Relaxed structures from a DFT study of an adatom of Cl on free-standing monolayer PdS2 (pentagonal)

They can include metastable forms and reference structures, such as a clean host or a free molecule. Learned potentials proposed many of the starting structures, and made any amorphous part.

A slab (ClPd24S48, charge +2, net moment 1 μB), relaxed in r2SCAN+rVV10:
73
Lattice="16.2222 11.0517 0 -16.2222 11.0517 0 0 0 17" pbc="T T F"
S 2.684 3.997 6.926
S -11.949 12.285 6.936
S -1.15 1.233 6.963
S -2.731 3.995 6.978
S -6.539 6.749 6.981
S -1.135 6.753 6.959
S 4.273 6.764 6.952
S 9.684 6.76 6.986
S -13.519 9.539 6.96
S -8.134 9.518 6.959
S -2.726 9.522 6.973
S 2.68 9.521 6.974
S 8.088 9.518 7.001
S 13.48 9.513 7.011
S -6.543 12.282 6.976
S -1.129 12.28 6.986
S 4.278 12.278 6.997
S 9.682 12.278 7.007
S -8.135 15.043 6.962
S -2.734 15.036 6.976
S 2.674 15.022 7.003
S 8.086 15.04 7.008
S -1.132 17.804 6.995
S 4.315 17.768 6.971
Pd -0.577 3.385 7.597
Pd 4.829 3.385 7.588
Pd -8.686 6.144 7.638
Pd -3.281 6.147 7.622
Pd 2.125 6.146 7.592
Pd 7.531 6.142 7.608
Pd -11.381 8.894 7.589
Pd -5.986 8.905 7.611
Pd -0.578 8.905 7.61
Pd 4.826 8.909 7.627
Pd 10.235 8.908 7.646
Pd -14.111 11.684 7.582
Pd -8.693 11.674 7.602
Pd -3.282 11.671 7.625
Pd 2.126 11.668 7.636
Pd 7.531 11.667 7.645
Pd 12.936 11.671 7.645
Pd -5.988 14.432 7.616
Pd -0.585 14.43 7.641
Pd 10.237 14.432 7.641
Pd -3.284 17.188 7.635
Pd 2.147 17.174 7.636
Pd 4.829 14.43 7.66
Pd -0.599 19.979 7.665
S 1.545 19.328 8.089
S 1.582 2.785 8.231
S -0.021 5.536 8.247
S 5.376 5.535 8.238
S -10.847 11.06 8.236
S -9.246 13.826 8.248
S -0.044 0.054 8.287
S -3.832 2.776 8.275
S -5.429 5.537 8.271
S -9.239 8.305 8.258
S -3.835 8.301 8.255
S 1.57 8.294 8.258
S 6.972 8.288 8.266
S -5.433 11.056 8.252
S -0.024 11.053 8.275
S 5.38 11.058 8.29
S 10.785 11.061 8.299
S -3.839 13.823 8.272
S 1.559 13.816 8.304
S 6.976 13.816 8.292
S -5.433 16.58 8.263
S -0.026 16.582 8.294
S 5.394 16.582 8.309
S -3.842 19.338 8.303
Cl 1.986 19.681 10.074

A slab (ClPd24S48, charge +1), relaxed in r2SCAN+rVV10:
73
Lattice="16.2222 11.0517 0 -16.2222 11.0517 0 0 0 17" pbc="T T F"
S 2.689 4.003 6.934
S -11.945 12.286 6.942
S -1.157 1.239 6.956
S -2.735 3.997 6.979
S -6.536 6.748 6.996
S -1.14 6.76 6.971
S 4.277 6.764 6.968
S 9.683 6.761 6.996
S -13.51 9.542 6.958
S -8.126 9.522 6.971
S -2.731 9.519 6.99
S 2.682 9.522 6.995
S 8.088 9.518 7.014
S 13.473 9.51 7.011
S -6.537 12.28 6.99
S -1.134 12.279 7.007
S 4.284 12.273 7.017
S 9.679 12.279 7.013
S -8.13 15.046 6.972
S -2.742 15.027 6.995
S 2.678 15.019 7.015
S 8.088 15.042 7.023
S -1.139 17.802 6.994
S 4.323 17.763 6.979
Pd -0.578 3.387 7.599
Pd 4.833 3.385 7.596
Pd -3.284 6.147 7.637
Pd 2.126 6.147 7.606
Pd 7.533 6.143 7.63
Pd -11.377 8.892 7.591
Pd -5.984 8.905 7.636
Pd -0.58 8.906 7.633
Pd 4.83 8.908 7.647
Pd -14.11 11.685 7.578
Pd -8.69 11.676 7.619
Pd 12.933 11.671 7.643
Pd -5.988 14.432 7.641
Pd -3.286 17.185 7.644
Pd 2.149 17.174 7.634
Pd -8.682 6.146 7.66
Pd 10.235 8.91 7.663
Pd -3.284 11.669 7.65
Pd 2.128 11.668 7.656
Pd 7.533 11.667 7.668
Pd -0.588 14.429 7.657
Pd 4.832 14.427 7.674
Pd 10.238 14.433 7.657
Pd -0.6 19.979 7.653
S 1.543 19.328 8.064
S 1.581 2.784 8.23
S -10.846 11.058 8.243
S -0.047 0.055 8.272
S -3.831 2.774 8.286
S -5.428 5.537 8.301
S -0.024 5.536 8.257
S 5.379 5.532 8.26
S -9.236 8.31 8.273
S -3.836 8.299 8.289
S 1.57 8.292 8.278
S 6.976 8.289 8.299
S -5.435 11.056 8.291
S -0.023 11.053 8.299
S 5.385 11.053 8.319
S 10.786 11.065 8.314
S -9.243 13.83 8.266
S -3.844 13.819 8.304
S 1.558 13.816 8.315
S 6.979 13.819 8.319
S -5.434 16.584 8.29
S -0.026 16.584 8.291
S 5.398 16.579 8.323
S -3.843 19.335 8.312
Cl 1.977 19.684 10.066

A slab (ClPd24S48, charge +1), relaxed in r2SCAN+rVV10:
73
Lattice="16.2222 11.0517 0 -16.2222 11.0517 0 0 0 17" pbc="T T F"
S 4.269 6.756 6.84
S 9.683 6.764 6.841
S 8.079 9.523 6.849
S -6.541 12.274 6.848
S -8.14 15.037 6.831
S 2.673 3.988 6.885
S -6.536 6.748 6.876
S -1.135 6.748 6.879
S -8.138 9.516 6.857
S -2.726 9.519 6.868
S 2.675 9.521 6.862
S -11.972 12.265 6.91
S -1.125 12.288 6.911
S 4.275 12.287 6.885
S 9.69 12.289 6.907
S 8.093 15.044 6.894
S -2.71 3.972 6.951
S -13.601 9.511 7.038
S -2.718 15.05 6.957
S 2.669 15.063 6.978
S 4.261 17.796 6.966
S -1.113 1.183 7.098
S 13.522 9.515 7.185
S -1.104 17.829 7.162
Pd 4.829 3.379 7.505
Pd -8.684 6.145 7.539
Pd -3.281 6.141 7.541
Pd 2.127 6.148 7.516
Pd 7.532 6.143 7.476
Pd -5.988 8.905 7.509
Pd -0.579 8.904 7.521
Pd 4.827 8.907 7.497
Pd 10.219 8.913 7.533
Pd -8.69 11.671 7.504
Pd -3.282 11.669 7.528
Pd 2.131 11.665 7.543
Pd 7.533 11.67 7.518
Pd -5.994 14.429 7.499
Pd -0.563 3.381 7.613
Pd -11.401 8.903 7.567
Pd -0.577 14.426 7.617
Pd 4.83 14.433 7.559
Pd 10.237 14.439 7.566
Pd -3.281 17.194 7.634
Pd -14.093 11.687 7.677
Pd 12.934 11.667 7.711
Pd 2.138 17.2 7.699
Pd -0.553 19.962 7.924
S 5.388 5.535 8.128
S 6.974 8.292 8.138
S -9.239 13.828 8.143
S -5.461 16.582 8.15
S -5.435 5.548 8.197
S -0.019 5.553 8.192
S -9.237 8.303 8.166
S -3.839 8.299 8.161
S 1.576 8.299 8.163
S -0.019 11.047 8.185
S -10.828 11.061 8.186
S -5.438 11.058 8.154
S 5.387 11.054 8.162
S 10.744 11.066 8.234
S -3.863 13.809 8.193
S 1.576 13.801 8.235
S 6.982 13.818 8.184
S 5.408 16.576 8.226
S -3.846 2.787 8.252
S 1.608 2.818 8.252
S -0.002 16.546 8.342
S -3.92 19.315 8.294
S 0.014 0.097 8.481
S 1.687 19.354 8.451
Cl -1.109 19.516 10.169

A slab (ClPd24S48, net moment 1 μB), relaxed in r2SCAN+rVV10:
73
Lattice="16.2222 11.0517 0 -16.2222 11.0517 0 0 0 17" pbc="T T F"
S 4.27 6.755 6.843
S 9.686 6.755 6.843
S 8.083 9.524 6.842
S -6.538 12.277 6.847
S -8.134 15.042 6.837
S -2.721 3.974 6.923
S 2.673 3.988 6.87
S -6.537 6.749 6.874
S -1.135 6.748 6.872
S -8.135 9.515 6.858
S -2.726 9.518 6.862
S 2.677 9.521 6.854
S -11.963 12.273 6.876
S -1.131 12.288 6.88
S 4.27 12.29 6.873
S 9.692 12.283 6.895
S 8.092 15.043 6.885
S -2.716 15.057 6.909
S 2.671 15.056 6.926
S 4.261 17.803 6.921
S -1.12 1.198 7.011
S -13.575 9.506 6.959
S -1.112 17.816 7.042
S 13.508 9.507 7.071
Pd 4.828 3.38 7.499
Pd -8.687 6.144 7.526
Pd -3.281 6.14 7.532
Pd 2.126 6.146 7.508
Pd 7.533 6.145 7.481
Pd -11.395 8.906 7.538
Pd -5.985 8.906 7.508
Pd -0.579 8.905 7.511
Pd 4.826 8.907 7.494
Pd 10.226 8.906 7.514
Pd -8.688 11.67 7.498
Pd -3.281 11.671 7.514
Pd 2.125 11.669 7.521
Pd 7.532 11.671 7.511
Pd -5.988 14.43 7.497
Pd 4.828 14.435 7.539
Pd 10.237 14.434 7.55
Pd -0.571 3.379 7.578
Pd -14.093 11.675 7.599
Pd 12.938 11.664 7.647
Pd -0.575 14.43 7.565
Pd -3.283 17.194 7.594
Pd 2.129 17.199 7.63
Pd -0.572 19.952 7.822
S 5.387 5.534 8.133
S 6.976 8.296 8.132
S -9.242 13.825 8.137
S -3.844 2.778 8.232
S 1.592 2.793 8.212
S -5.432 5.54 8.184
S -0.018 5.543 8.177
S -9.241 8.3 8.161
S -3.836 8.299 8.158
S 1.573 8.299 8.153
S -10.832 11.063 8.162
S -5.433 11.06 8.15
S -0.024 11.053 8.165
S 5.384 11.056 8.152
S 10.764 11.053 8.21
S -3.846 13.819 8.169
S 1.573 13.81 8.203
S 6.978 13.819 8.173
S -5.451 16.581 8.158
S 5.395 16.583 8.195
S -0.015 16.56 8.286
S -3.899 19.325 8.26
S 1.649 19.352 8.349
S 0.006 0.065 8.366
Cl -1.117 19.47 10.163

A slab (ClPd24S48, net moment 1 μB), relaxed in r2SCAN+rVV10:
73
Lattice="16.2222 11.0517 0 -16.2222 11.0517 0 0 0 17" pbc="T T F"
S -13.532 9.525 6.78
S -11.947 12.288 6.849
S 4.295 17.796 6.839
S -1.139 1.228 6.881
S -2.726 3.994 6.894
S 2.678 3.994 6.877
S -6.539 6.756 6.891
S -1.132 6.755 6.897
S 4.274 6.757 6.891
S 9.681 6.759 6.893
S -8.134 9.518 6.875
S -2.727 9.518 6.893
S 2.679 9.517 6.898
S 8.087 9.519 6.902
S 13.487 9.522 6.903
S -6.541 12.283 6.884
S -1.133 12.283 6.893
S 4.277 12.276 6.893
S 9.682 12.281 6.902
S -8.134 15.046 6.884
S -2.729 15.043 6.881
S 2.681 15.032 6.875
S 8.09 15.045 6.894
S -1.135 17.813 6.872
Pd -0.575 3.378 7.53
Pd 4.828 3.383 7.519
Pd -8.69 6.148 7.533
Pd -3.281 6.146 7.543
Pd 2.125 6.143 7.538
Pd 7.532 6.144 7.539
Pd -11.394 8.904 7.483
Pd -5.987 8.909 7.536
Pd -0.578 8.908 7.544
Pd 4.829 8.907 7.545
Pd 10.236 8.909 7.549
Pd -14.094 11.671 7.497
Pd -8.695 11.671 7.517
Pd -3.282 11.672 7.537
Pd 2.125 11.67 7.54
Pd 7.532 11.672 7.547
Pd 12.938 11.674 7.547
Pd -5.986 14.435 7.534
Pd -0.578 14.438 7.531
Pd 4.83 14.432 7.531
Pd 10.238 14.435 7.545
Pd -3.282 17.197 7.531
Pd 2.143 17.196 7.502
Pd -0.581 19.974 7.527
S 1.578 19.362 8.03
S -10.85 11.058 8.145
S -0.02 0.023 8.186
S -3.835 2.775 8.192
S 1.578 2.762 8.17
S -5.431 5.537 8.189
S -0.021 5.529 8.188
S 5.383 5.53 8.182
S -9.255 8.304 8.167
S -3.839 8.299 8.189
S 1.57 8.295 8.192
S 6.977 8.295 8.193
S -5.433 11.062 8.182
S -0.023 11.062 8.189
S 5.384 11.059 8.194
S 10.789 11.062 8.202
S -9.249 13.82 8.171
S -3.837 13.825 8.181
S 1.569 13.825 8.18
S 6.976 13.826 8.188
S -5.429 16.586 8.184
S -0.016 16.596 8.16
S 5.381 16.59 8.165
S -3.839 19.345 8.194
Cl 2.165 20.46 10.22

A slab (ClPd24S48, net moment 1 μB), relaxed in r2SCAN+rVV10:
73
Lattice="16.2222 11.0517 0 -16.2222 11.0517 0 0 0 17" pbc="T T F"
S -1.139 1.225 6.715
S -2.731 3.99 6.723
S 2.683 3.999 6.676
S -6.541 6.751 6.732
S -1.137 6.753 6.708
S 4.277 6.763 6.701
S 9.685 6.76 6.721
S -13.524 9.521 6.677
S -8.132 9.515 6.712
S -2.728 9.516 6.715
S 2.682 9.523 6.722
S 8.09 9.523 6.737
S -11.943 12.287 6.664
S -6.538 12.28 6.705
S -1.133 12.278 6.718
S -8.13 15.048 6.698
S -2.727 15.044 6.717
S 4.274 17.792 6.75
S 13.495 9.512 6.75
S 4.275 12.286 6.751
S 9.683 12.281 6.751
S 2.678 15.044 6.766
S 8.087 15.043 6.754
S -1.126 17.804 6.752
Pd -0.576 3.38 7.347
Pd 4.83 3.385 7.326
Pd 2.127 6.146 7.343
Pd -11.391 8.907 7.344
Pd -14.095 11.67 7.308
Pd -8.69 11.673 7.343
Pd -8.689 6.146 7.39
Pd -3.282 6.144 7.37
Pd 7.534 6.145 7.356
Pd -5.985 8.907 7.367
Pd -0.579 8.904 7.36
Pd 4.83 8.909 7.371
Pd 10.238 8.908 7.386
Pd -3.283 11.669 7.361
Pd 2.123 11.67 7.383
Pd 7.533 11.671 7.397
Pd 12.942 11.668 7.388
Pd -5.985 14.433 7.355
Pd -0.583 14.43 7.377
Pd 4.829 14.436 7.41
Pd 10.238 14.433 7.394
Pd -3.282 17.192 7.378
Pd 2.129 17.186 7.431
Pd -0.587 19.967 7.408
S -0.013 0.025 8.015
S -3.831 2.772 8.029
S 1.58 2.769 7.969
S -5.427 5.536 8.032
S -0.019 5.53 7.995
S 5.382 5.532 7.99
S -9.246 8.307 8.016
S -3.835 8.298 8.015
S 1.57 8.293 8.006
S 6.977 8.292 8.019
S -10.846 11.068 7.971
S -5.432 11.061 8.007
S -0.028 11.054 8.015
S 5.384 11.056 8.039
S 10.794 11.058 8.043
S -9.247 13.825 7.985
S -3.839 13.821 8.008
S 1.56 13.815 8.044
S -5.433 16.582 8.013
S -3.84 19.341 8.04
S 1.554 19.345 8.006
S 6.979 13.822 8.051
S -0.035 16.574 8.053
S 5.39 16.59 8.054
Cl 1.116 19.142 10.336

A slab (ClPd24S48, charge +1), relaxed in HSE06:
73
Lattice="16.2796 11.0471 0 -16.2796 11.0471 0 0 0 17" pbc="T T F"
S -2.732 3.99 6.932
S 2.704 3.989 6.915
S -6.569 6.745 6.945
S -1.15 6.754 6.904
S 4.284 6.753 6.9
S 9.716 6.757 6.937
S -8.156 9.518 6.945
S -2.735 9.517 6.916
S 2.699 9.519 6.912
S 8.13 9.513 6.937
S -6.574 12.273 6.939
S -1.143 12.28 6.941
S 4.293 12.275 6.949
S -8.154 15.035 6.921
S -1.161 1.236 6.957
S -13.558 9.537 7.045
S 13.546 9.504 7.011
S -12.007 12.268 6.966
S 9.713 12.276 6.952
S -2.739 15.029 6.957
S 2.693 15.027 6.997
S 8.123 15.038 6.968
S -1.136 17.807 7.01
S 4.325 17.759 7.005
Pd 2.134 6.146 7.534
Pd 7.562 6.142 7.549
Pd -0.582 8.905 7.538
Pd 4.847 8.903 7.547
Pd -0.582 3.392 7.562
Pd 4.85 3.383 7.559
Pd -8.708 6.14 7.611
Pd -3.294 6.146 7.556
Pd -11.411 8.887 7.609
Pd -6.005 8.902 7.564
Pd 10.272 8.907 7.591
Pd -14.169 11.687 7.614
Pd -8.719 11.673 7.58
Pd -3.294 11.666 7.566
Pd 2.138 11.663 7.568
Pd 7.563 11.661 7.577
Pd 12.977 11.669 7.601
Pd -6.009 14.426 7.568
Pd -0.589 14.422 7.602
Pd 4.852 14.42 7.617
Pd 10.274 14.429 7.584
Pd -3.296 17.182 7.601
Pd 2.157 17.163 7.646
Pd -0.602 19.978 7.68
S 1.545 19.32 8.121
S -3.855 2.779 8.207
S 1.575 2.801 8.201
S -5.438 5.537 8.21
S -0.019 5.549 8.173
S 5.408 5.538 8.168
S -9.261 8.304 8.227
S -3.852 8.299 8.185
S 1.57 8.296 8.165
S 6.994 8.291 8.187
S -0.014 11.049 8.189
S 5.414 11.046 8.203
S -10.865 11.056 8.226
S -5.442 11.054 8.197
S 10.824 11.064 8.23
S -9.276 13.833 8.199
S -3.866 13.812 8.214
S 1.556 13.802 8.239
S 7.002 13.808 8.226
S -5.449 16.578 8.202
S -0.057 0.07 8.275
S -0.02 16.566 8.263
S 5.44 16.559 8.281
S -3.872 19.328 8.255
Cl 1.93 19.625 10.1

A slab (ClPd24S48, net moment 1 μB), relaxed in HSE06:
73
Lattice="16.2796 11.0471 0 -16.2796 11.0471 0 0 0 17" pbc="T T F"
S 4.277 6.751 6.831
S -8.159 9.509 6.847
S 2.692 9.517 6.841
S 8.125 9.518 6.846
S -6.57 12.272 6.835
S -8.155 15.036 6.829
S -2.725 3.972 6.919
S 2.687 3.983 6.866
S -6.569 6.744 6.863
S -1.147 6.743 6.864
S 9.716 6.753 6.853
S -2.73 9.514 6.85
S -12.015 12.265 6.873
S -1.143 12.284 6.872
S 4.279 12.284 6.866
S 9.72 12.274 6.899
S 8.127 15.033 6.881
S -2.721 15.051 6.913
S 2.688 15.051 6.922
S 4.268 17.794 6.924
S -1.133 1.198 7.011
S -13.615 9.502 6.962
S 13.563 9.5 7.082
S -1.126 17.812 7.057
Pd 4.843 3.378 7.473
Pd -8.718 6.14 7.503
Pd -3.294 6.138 7.507
Pd 2.133 6.143 7.48
Pd 7.559 6.142 7.459
Pd -11.436 8.902 7.521
Pd -6.008 8.901 7.477
Pd -0.582 8.901 7.481
Pd 4.843 8.903 7.464
Pd 10.264 8.902 7.514
Pd -8.72 11.665 7.469
Pd -3.294 11.666 7.486
Pd 2.132 11.664 7.495
Pd 7.56 11.664 7.492
Pd -6.011 14.423 7.475
Pd -0.579 14.425 7.547
Pd 4.845 14.429 7.52
Pd 10.273 14.428 7.53
Pd -0.574 3.378 7.559
Pd -14.144 11.671 7.584
Pd 12.983 11.66 7.633
Pd -3.297 17.186 7.587
Pd 2.136 17.191 7.614
Pd -0.576 19.946 7.821
S -5.445 5.54 8.141
S -0.012 5.543 8.135
S 5.411 5.533 8.086
S -9.279 8.298 8.12
S -3.859 8.297 8.111
S 1.571 8.297 8.105
S 6.991 8.292 8.093
S -0.017 11.05 8.119
S -10.862 11.06 8.122
S -5.447 11.055 8.101
S 5.409 11.051 8.109
S -9.283 13.82 8.091
S -3.87 13.81 8.131
S 6.996 13.813 8.135
S -5.465 16.571 8.13
S -3.865 2.781 8.195
S 1.588 2.793 8.177
S 10.811 11.053 8.187
S 1.571 13.804 8.163
S 5.422 16.576 8.16
S -3.914 19.317 8.245
S 0.01 0.067 8.335
S -0.005 16.552 8.259
S 1.642 19.345 8.319
Cl -1.079 19.51 10.171

A slab (ClPd24S48, charge -1, net moment 2 μB), relaxed in r2SCAN+rVV10:
73
Lattice="16.2222 11.0517 0 -16.2222 11.0517 0 0 0 17" pbc="T T F"
S -2.721 9.508 6.719
S -6.536 12.298 6.714
S -1.127 12.291 6.713
S -6.539 6.746 6.762
S -1.122 6.733 6.842
S 9.677 6.76 6.841
S -8.149 9.511 6.756
S 2.69 9.507 6.805
S 8.085 9.513 6.85
S 4.285 12.284 6.797
S 8.09 15.032 6.795
S -8.159 15.054 6.842
S -2.721 15.071 6.771
S 2.684 15.054 6.815
S -2.699 3.964 6.917
S 4.277 6.727 6.919
S 9.692 12.272 6.862
S -1.123 17.836 6.914
S 4.252 17.832 6.907
S 13.517 9.527 6.975
S -1.089 1.203 7.142
S 2.647 3.96 7.112
S -13.575 9.515 7.101
S -11.953 12.281 7.078
Pd -3.278 11.67 7.347
Pd -8.679 6.136 7.438
Pd -5.986 8.909 7.371
Pd -0.582 8.914 7.415
Pd -8.663 11.66 7.44
Pd 2.128 11.669 7.412
Pd -5.985 14.435 7.411
Pd -0.581 14.432 7.418
Pd -3.283 6.144 7.458
Pd 7.538 6.15 7.524
Pd 4.83 8.902 7.495
Pd 10.23 8.903 7.516
Pd 7.534 11.669 7.478
Pd 4.833 14.432 7.457
Pd 10.235 14.435 7.483
Pd -3.287 17.199 7.495
Pd 2.13 6.16 7.592
Pd -11.388 8.902 7.588
Pd 12.928 11.678 7.616
Pd 2.11 17.178 7.558
Pd -0.58 3.399 7.71
Pd 4.84 3.378 7.671
Pd -0.586 19.956 7.7
S -3.84 8.312 8.03
S -5.425 11.064 7.994
S -0.036 11.072 8.023
Pd -14.104 11.663 7.983
S -3.834 13.81 8.024
S -5.439 5.548 8.09
S -9.204 8.292 8.1
S 1.559 8.338 8.123
S 5.379 11.066 8.107
S 1.566 13.809 8.068
S 6.982 13.826 8.106
S -5.436 16.568 8.113
S 5.408 16.575 8.123
S -3.861 2.788 8.204
S 5.406 5.55 8.235
S -0.047 5.588 8.231
S 6.978 8.309 8.163
S -10.749 11.044 8.223
S 10.762 11.053 8.192
S -9.197 13.813 8.172
S -0.044 16.552 8.165
S -3.86 19.329 8.199
S 1.571 19.292 8.322
S 1.543 2.881 8.51
S 16.076 11.028 8.533
Cl -13.477 11.192 10.287

A slab (ClPd24S48, charge -2, net moment 1 μB), relaxed in r2SCAN+rVV10:
73
Lattice="16.2222 11.0517 0 -16.2222 11.0517 0 0 0 17" pbc="T T F"
S -1.122 12.271 6.639
S 4.267 12.271 6.61
S 2.671 15.048 6.613
S 4.238 6.73 6.675
S 9.688 6.769 6.681
S -8.128 9.501 6.703
S 2.653 9.493 6.675
S 8.104 9.523 6.698
S -6.54 12.277 6.683
S -8.141 15.034 6.667
S 8.115 15.037 6.722
S -2.73 15.058 6.661
S -1.124 17.839 6.683
S 4.26 17.825 6.66
S 2.626 3.955 6.817
S -6.509 6.742 6.787
S -13.57 9.539 6.761
S -2.725 9.49 6.757
S 13.509 9.569 6.822
S -12 12.285 6.756
S 9.716 12.285 6.793
S -1.114 1.249 6.94
S -1.107 6.711 6.87
S -2.699 3.968 6.99
Pd -8.691 6.142 7.347
Pd 7.527 6.146 7.3
Pd -11.41 8.91 7.35
Pd 4.811 8.89 7.294
Pd -8.695 11.669 7.327
Pd -3.277 11.669 7.324
Pd 2.123 11.664 7.282
Pd 7.532 11.675 7.335
Pd -5.982 14.437 7.308
Pd -0.583 14.43 7.285
Pd 4.813 14.425 7.271
Pd -3.278 17.206 7.327
Pd 2.118 17.192 7.305
Pd 4.81 3.378 7.37
Pd 2.114 6.129 7.431
Pd -5.978 8.912 7.392
Pd -0.58 8.897 7.411
Pd 10.246 8.91 7.38
Pd -0.573 19.967 7.43
Pd -3.272 6.137 7.532
Pd -14.118 11.674 7.503
Pd 10.248 14.433 7.464
Pd 12.942 11.681 7.552
Pd -0.599 3.373 7.747
S 5.367 11.05 7.907
S 1.573 13.823 7.91
S 5.367 16.574 7.923
S 5.379 5.534 7.956
S -9.246 8.294 7.988
S 1.581 8.305 8.032
S 6.971 8.296 7.954
S -10.84 11.056 7.993
S -5.422 11.076 7.98
S -0.019 11.077 7.966
S -9.234 13.825 7.973
S -3.827 13.833 7.955
S 6.963 13.825 7.973
S -5.427 16.585 7.951
S -0.029 16.577 7.951
S -3.832 19.342 8.047
S 1.578 19.323 8.031
S -5.436 5.534 8.121
S -3.837 8.316 8.087
S 10.775 11.043 8.102
S -3.869 2.77 8.245
S 1.601 2.772 8.231
S 0 5.559 8.23
S 16.192 11.037 8.201
Cl -0.863 2.613 10.39

A slab (ClPd24S48, charge +1, net moment 2 μB), relaxed in HSE06:
73
Lattice="16.2796 11.0471 0 -16.2796 11.0471 0 0 0 17" pbc="T T F"
S -2.725 3.983 6.949
S 2.688 3.981 6.903
S -1.142 6.743 6.898
S 4.279 6.748 6.877
S -6.567 6.753 6.902
S 9.718 6.762 6.888
S -8.16 9.51 6.879
S -2.729 9.521 6.897
S 2.691 9.512 6.888
S 8.12 9.518 6.878
S -12.009 12.264 6.906
S -6.566 12.28 6.877
S -1.138 12.281 6.905
S 4.281 12.279 6.91
S 9.719 12.284 6.93
S -8.157 15.036 6.861
S 8.125 15.036 6.909
S -2.724 15.055 6.942
S -1.13 1.201 7.014
S -13.609 9.5 6.978
S 2.687 15.044 6.957
S -1.121 17.805 7.044
S 4.273 17.792 6.955
S 13.555 9.509 7.075
Pd 4.846 3.376 7.506
Pd -8.717 6.143 7.538
Pd -3.292 6.143 7.542
Pd 2.133 6.139 7.518
Pd 7.561 6.143 7.495
Pd -11.432 8.9 7.546
Pd -6.008 8.907 7.516
Pd -0.58 8.901 7.523
Pd 4.844 8.9 7.504
Pd 10.265 8.909 7.541
Pd -8.718 11.667 7.504
Pd -3.292 11.67 7.525
Pd 2.132 11.661 7.532
Pd 7.56 11.666 7.527
Pd -6.01 14.429 7.511
Pd -0.574 3.379 7.581
Pd -14.144 11.667 7.599
Pd 12.985 11.666 7.639
Pd -0.578 14.426 7.573
Pd 4.846 14.426 7.551
Pd 10.273 14.433 7.558
Pd -3.293 17.191 7.6
Pd 2.134 17.188 7.628
Pd -0.577 19.946 7.8
S 5.411 5.527 8.119
S -3.857 8.301 8.144
S 1.573 8.29 8.144
S 6.996 8.294 8.135
S 5.409 11.045 8.142
S -10.863 11.055 8.147
S -5.448 11.061 8.135
S -9.278 13.823 8.131
S -3.86 2.783 8.21
S 1.589 2.784 8.197
S -5.446 5.545 8.169
S -0.015 5.541 8.174
S -9.275 8.302 8.159
S -0.02 11.052 8.163
S 10.814 11.06 8.202
S -3.865 13.817 8.158
S 1.572 13.8 8.189
S 7 13.817 8.172
S -5.461 16.579 8.152
S 5.419 16.572 8.183
S -3.902 19.327 8.242
S 0.003 0.061 8.337
S -0.012 16.559 8.273
S 1.636 19.34 8.313
Cl -1.095 19.49 10.139

A slab (ClPd24S48, net moment 1 μB), relaxed in HSE06:
73
Lattice="16.2796 11.0471 0 -16.2796 11.0471 0 0 0 17" pbc="T T F"
S -6.584 6.739 6.829
S -8.175 9.507 6.844
S -2.731 9.508 6.823
S -6.581 12.275 6.835
S -2.723 3.97 6.876
S -1.143 6.738 6.857
S 4.27 6.731 6.921
S 9.699 6.745 6.903
S 2.693 9.502 6.88
S 8.115 9.501 6.895
S -1.145 12.276 6.857
S 4.275 12.27 6.89
S 9.702 12.261 6.881
S -8.175 15.033 6.895
S -2.731 15.043 6.89
S 2.686 15.038 6.917
S 8.11 15.022 6.862
S 4.261 17.802 6.945
S -1.122 1.205 6.977
S 2.676 3.953 7.002
S 13.556 9.5 6.96
S -1.142 17.804 6.965
S -13.613 9.514 7.077
S -12.022 12.252 7.073
Pd -6.017 8.896 7.448
Pd -8.726 6.131 7.491
Pd -3.3 6.133 7.467
Pd 7.551 6.136 7.538
Pd -0.59 8.897 7.479
Pd 4.838 8.893 7.526
Pd 10.263 8.896 7.536
Pd -8.72 11.658 7.502
Pd -3.298 11.658 7.463
Pd 2.125 11.655 7.51
Pd 7.552 11.656 7.514
Pd 12.98 11.657 7.547
Pd -6.016 14.419 7.494
Pd -0.588 14.419 7.527
Pd 4.839 14.421 7.528
Pd 10.263 14.42 7.49
Pd -0.592 3.377 7.584
Pd 4.839 3.366 7.622
Pd 2.118 6.133 7.555
Pd -11.439 8.894 7.599
Pd -3.301 17.184 7.551
Pd 2.121 17.179 7.59
Pd -0.591 19.945 7.65
Pd -14.159 11.654 7.827
S -3.871 2.771 8.137
S -5.451 5.532 8.095
S -9.268 8.284 8.132
S -3.868 8.289 8.074
S 1.553 8.294 8.139
S -5.449 11.045 8.08
S -0.031 11.047 8.118
S 5.403 11.048 8.146
S -3.869 13.801 8.117
S 6.993 13.811 8.138
S -0.045 5.549 8.169
S 5.407 5.531 8.191
S 6.988 8.291 8.163
S -10.82 11.03 8.237
S 10.825 11.054 8.155
S -9.269 13.807 8.176
S 1.559 13.801 8.158
S -5.455 16.564 8.154
S -0.028 16.557 8.208
S 5.417 16.568 8.164
S -3.878 19.33 8.195
S 1.536 2.825 8.331
S 16.184 11.058 8.34
S 1.551 19.309 8.294
Cl -13.64 11.237 10.177
